Relaxed structures: Fm-3m BaO(100) on R-3m KHoS2(10-11)

8 cells of BaO(100) on 4 of KHoS2(10-11), with [01-1] along [01-1-1]; the film is strained by −0.3% and −3.0% in the plane and +1.4% along its normal. The learned potential PET-MAD placed the film on the substrate, for up to three pairs of terminations. DFT then relaxed up to 6 Å on each side of the interface, with the rest of the substrate held and the rest of the film rigid, and the same atoms of each slab alone.

The interface (56 Ba, 24 Ho, 24 K, 56 O and 48 S atoms), relaxed in r2SCAN+rVV10:
208
Lattice="-1.9998 7.3631 0 -13.9984 -7.3631 0 0 0 53.76" pbc="T T F"
K -12.023 -3.036 6.886
K -6.024 4.327 6.886
S -13.967 -0.85 7.725
S -5.968 -0.85 7.725
S -10.029 -0.916 7.772
S -2.03 -0.916 7.772
Ho -14.013 -6.932 8.806
Ho -8.014 0.431 8.806
Ho -11.985 0.502 8.851
Ho -3.986 0.502 8.851
S -12.018 -5.065 9.529
S -6.018 2.298 9.529
S -9.98 2.238 9.59
S -1.981 2.238 9.59
K -14.038 -2.789 10.289
K -9.958 -2.806 10.311
K -6.039 -2.789 10.289
K -3.959 4.557 10.311
S -12.009 -0.48 11.303
S -7.988 -0.479 11.293
S -4.01 -0.48 11.303
S -1.989 6.884 11.293
Ho -12.001 -6.107 12.126
Ho -9.995 1.238 12.133
Ho -1.996 1.238 12.133
Ho -6.001 1.256 12.126
S -13.998 -4.488 13.059
S -9.999 -4.488 13.059
S -7.999 2.875 13.059
S -4 2.875 13.059
K -11.999 -2.172 13.861
K -7.999 -2.172 13.861
K -5.999 5.19 13.861
K -2 5.191 13.861
S -13.998 0.143 14.662
S -9.999 0.143 14.662
S -5.999 0.143 14.662
S -2 0.143 14.662
Ho -13.998 -5.582 15.571
Ho -11.999 1.781 15.571
Ho -7.999 1.781 15.571
Ho -4 1.781 15.571
S -11.999 -3.945 16.48
S -7.999 -3.945 16.48
S -5.999 3.418 16.48
S -2 3.419 16.48
K -13.998 -1.629 17.282
K -9.999 -1.629 17.282
K -5.999 -1.629 17.282
K -4 5.734 17.282
S -13.998 -6.677 18.083
S -11.999 0.686 18.083
S -7.999 0.686 18.083
S -4 0.686 18.083
Ho -11.999 -5.039 18.992
Ho -9.999 2.324 18.992
Ho -5.999 2.324 18.992
Ho -2 2.324 18.992
S -13.998 -3.401 19.901
S -9.999 -3.401 19.901
S -7.999 3.962 19.901
S -4 3.962 19.901
K -11.999 -1.086 20.703
K -7.999 -1.086 20.703
K -4 -1.086 20.703
K -2 6.277 20.703
S -11.999 -6.134 21.504
S -9.999 1.229 21.504
S -5.999 1.229 21.504
S -2 1.229 21.504
Ho -13.999 -4.509 22.408
Ho -9.999 -4.514 22.391
Ho -8.001 2.848 22.404
Ho -4 2.839 22.403
S -11.991 -2.793 23.247
S -8.01 -2.808 23.258
S -5.993 4.542 23.261
S -2.008 4.541 23.258
K -14.06 -0.473 24.213
K -6.041 -0.497 24.25
K -9.963 -0.489 24.293
K -1.945 -0.481 24.259
S -12.008 1.823 24.949
S -8.021 1.829 24.928
S -13.99 -5.504 24.96
S -3.984 1.781 24.98
Ho -8.006 -3.766 25.689
Ho -12.008 -3.749 25.674
Ho -6.006 3.524 25.672
Ho -1.99 3.601 25.704
S -13.996 -2.38 26.734
S -4.03 4.934 26.715
S -10.015 -2.459 26.844
S -5.996 -2.471 26.774
K -12.21 -0.001 27.494
K -4.088 -0.315 27.592
Ba -14.228 -1.682 30.034
O -12.782 0.669 29.954
Ba -7.708 3.915 29.995
Ba -3.913 4.814 30.016
Ba -13.2 -5.292 30.062
Ba -9.428 -4.345 30.054
O -4.301 -1.093 30.12
Ba -10.328 -0.812 30.144
Ba -6.738 0.211 30.096
O -9.118 1.609 30.214
O -5.329 2.479 30.206
O -11.861 -2.994 30.34
O -0.579 -0.222 30.317
Ba -2.881 1.193 30.302
O -1.567 3.439 30.303
O -8.022 -2.105 30.389
O -13.164 -5.328 32.748
O -9.444 -4.419 32.784
Ba -4.312 -1.181 32.838
O -10.425 -0.698 32.789
O -6.685 0.215 32.758
Ba -12.798 0.656 32.785
O -7.661 3.905 32.845
O -3.948 4.81 32.827
Ba -11.81 -3.022 32.892
Ba -8.035 -2.11 32.928
O -14.176 -1.612 32.858
Ba -0.532 -0.266 32.897
O -2.934 1.15 32.861
Ba -9.062 1.61 32.85
Ba -5.336 2.537 32.863
Ba -1.538 3.469 32.915
Ba -13.181 -5.309 35.682
Ba -9.431 -4.388 35.682
O -11.806 -3.008 35.682
O -8.056 -2.087 35.682
Ba -14.181 -1.627 35.682
O -4.307 -1.167 35.682
Ba -10.431 -0.707 35.682
O -0.557 -0.246 35.682
Ba -6.681 0.214 35.682
O -12.806 0.674 35.682
Ba -2.932 1.134 35.682
O -9.056 1.594 35.682
O -5.307 2.515 35.682
O -1.557 3.435 35.682
Ba -7.681 3.895 35.682
Ba -3.932 4.816 35.682
O -13.181 -5.309 38.479
O -9.431 -4.388 38.479
Ba -11.806 -3.008 38.479
Ba -8.056 -2.087 38.479
O -14.181 -1.627 38.479
Ba -4.307 -1.167 38.479
O -10.431 -0.707 38.479
Ba -0.557 -0.246 38.479
O -6.681 0.214 38.479
Ba -12.806 0.674 38.479
O -2.932 1.134 38.479
Ba -9.056 1.594 38.479
Ba -5.307 2.515 38.479
Ba -1.557 3.435 38.479
O -7.681 3.895 38.479
O -3.932 4.816 38.479
Ba -13.181 -5.309 41.275
Ba -9.431 -4.388 41.275
O -11.806 -3.008 41.275
O -8.056 -2.087 41.275
Ba -14.181 -1.627 41.275
O -4.307 -1.167 41.275
Ba -10.431 -0.707 41.275
O -0.557 -0.246 41.275
Ba -6.681 0.214 41.275
O -12.806 0.674 41.275
Ba -2.932 1.134 41.275
O -9.056 1.594 41.275
O -5.307 2.515 41.275
O -1.557 3.435 41.275
Ba -7.681 3.895 41.275
Ba -3.932 4.816 41.275
O -13.189 -5.301 44.148
O -9.439 -4.381 44.148
Ba -11.805 -3.005 44.084
Ba -8.055 -2.085 44.084
O -14.189 -1.62 44.148
Ba -4.305 -1.164 44.084
O -10.439 -0.699 44.148
Ba -0.556 -0.244 44.084
O -6.69 0.221 44.148
Ba -12.805 0.677 44.084
O -2.94 1.141 44.148
Ba -9.055 1.597 44.084
Ba -5.305 2.517 44.084
Ba -1.556 3.438 44.084
O -7.69 3.902 44.148
O -3.94 4.823 44.148
O -11.809 -3.014 46.698
O -8.06 -2.094 46.698
O -4.31 -1.173 46.698
O -0.56 -0.253 46.698
O -12.809 0.667 46.698
O -9.059 1.588 46.698
O -5.31 2.508 46.698
O -1.56 3.428 46.698
Ba -13.182 -5.31 46.857
Ba -9.432 -4.389 46.857
Ba -14.182 -1.628 46.857
Ba -10.432 -0.708 46.857
Ba -6.682 0.213 46.857
Ba -2.933 1.133 46.857
Ba -7.682 3.894 46.857
Ba -3.933 4.815 46.857

The strained slab of Fm-3m BaO(100) alone (56 Ba and 56 O atoms), relaxed in r2SCAN+rVV10:
112
Lattice="-1.9998 7.3631 0 -13.9984 -7.3631 0 0 0 30.24" pbc="T T F"
Ba -13.185 -5.316 6.749
Ba -9.435 -4.395 6.749
Ba -14.184 -1.634 6.749
Ba -10.435 -0.714 6.749
Ba -6.685 0.207 6.749
Ba -2.936 1.127 6.749
Ba -7.685 3.888 6.749
Ba -3.936 4.808 6.749
O -11.811 -3.016 6.902
O -8.061 -2.096 6.902
O -4.311 -1.175 6.902
O -0.562 -0.255 6.902
O -12.81 0.665 6.902
O -9.061 1.586 6.902
O -5.311 2.506 6.902
O -1.562 3.426 6.902
O -13.185 -5.315 9.426
O -9.436 -4.394 9.426
O -14.185 -1.633 9.426
O -10.436 -0.713 9.426
O -6.686 0.207 9.426
O -2.937 1.128 9.426
O -7.686 3.889 9.426
O -3.936 4.809 9.426
Ba -11.809 -3.015 9.517
Ba -8.059 -2.095 9.517
Ba -4.31 -1.174 9.517
Ba -0.56 -0.254 9.517
Ba -12.809 0.667 9.517
Ba -9.059 1.587 9.517
Ba -5.31 2.507 9.517
Ba -1.56 3.428 9.517
Ba -13.182 -5.316 12.323
Ba -9.433 -4.396 12.323
O -11.808 -3.015 12.323
O -8.058 -2.095 12.323
Ba -14.182 -1.635 12.323
O -4.309 -1.174 12.323
Ba -10.433 -0.714 12.323
O -0.559 -0.254 12.323
Ba -6.683 0.206 12.323
O -12.807 0.666 12.323
Ba -2.934 1.127 12.323
O -9.058 1.587 12.323
O -5.308 2.507 12.323
O -1.559 3.428 12.323
Ba -7.683 3.888 12.323
Ba -3.933 4.808 12.323
O -13.182 -5.316 15.12
O -9.433 -4.396 15.12
Ba -11.808 -3.015 15.12
Ba -8.058 -2.095 15.12
O -14.182 -1.635 15.12
Ba -4.309 -1.174 15.12
O -10.433 -0.714 15.12
Ba -0.559 -0.254 15.12
O -6.683 0.206 15.12
Ba -12.807 0.666 15.12
O -2.934 1.127 15.12
Ba -9.058 1.587 15.12
Ba -5.308 2.507 15.12
Ba -1.559 3.428 15.12
O -7.683 3.888 15.12
O -3.933 4.808 15.12
Ba -13.182 -5.316 17.916
Ba -9.433 -4.396 17.916
O -11.808 -3.015 17.916
O -8.058 -2.095 17.916
Ba -14.182 -1.635 17.916
O -4.309 -1.174 17.916
Ba -10.433 -0.714 17.916
O -0.559 -0.254 17.916
Ba -6.683 0.206 17.916
O -12.807 0.666 17.916
Ba -2.934 1.127 17.916
O -9.058 1.587 17.916
O -5.308 2.507 17.916
O -1.559 3.428 17.916
Ba -7.683 3.888 17.916
Ba -3.933 4.808 17.916
Ba -11.807 -3.012 20.725
Ba -8.057 -2.092 20.725
Ba -4.307 -1.172 20.725
Ba -0.558 -0.251 20.725
Ba -12.806 0.669 20.725
Ba -9.057 1.59 20.725
Ba -5.307 2.51 20.725
Ba -1.558 3.43 20.725
O -13.191 -5.309 20.789
O -9.441 -4.389 20.789
O -14.191 -1.627 20.789
O -10.441 -0.707 20.789
O -6.692 0.213 20.789
O -2.942 1.134 20.789
O -7.691 3.895 20.789
O -3.942 4.815 20.789
O -11.811 -3.022 23.34
O -8.062 -2.101 23.34
O -4.312 -1.181 23.34
O -0.562 -0.261 23.34
O -12.811 0.66 23.34
O -9.061 1.58 23.34
O -5.312 2.501 23.34
O -1.562 3.421 23.34
Ba -13.184 -5.317 23.498
Ba -9.434 -4.397 23.498
Ba -14.184 -1.636 23.498
Ba -10.434 -0.715 23.498
Ba -6.684 0.205 23.498
Ba -2.935 1.125 23.498
Ba -7.684 3.887 23.498
Ba -3.935 4.807 23.498
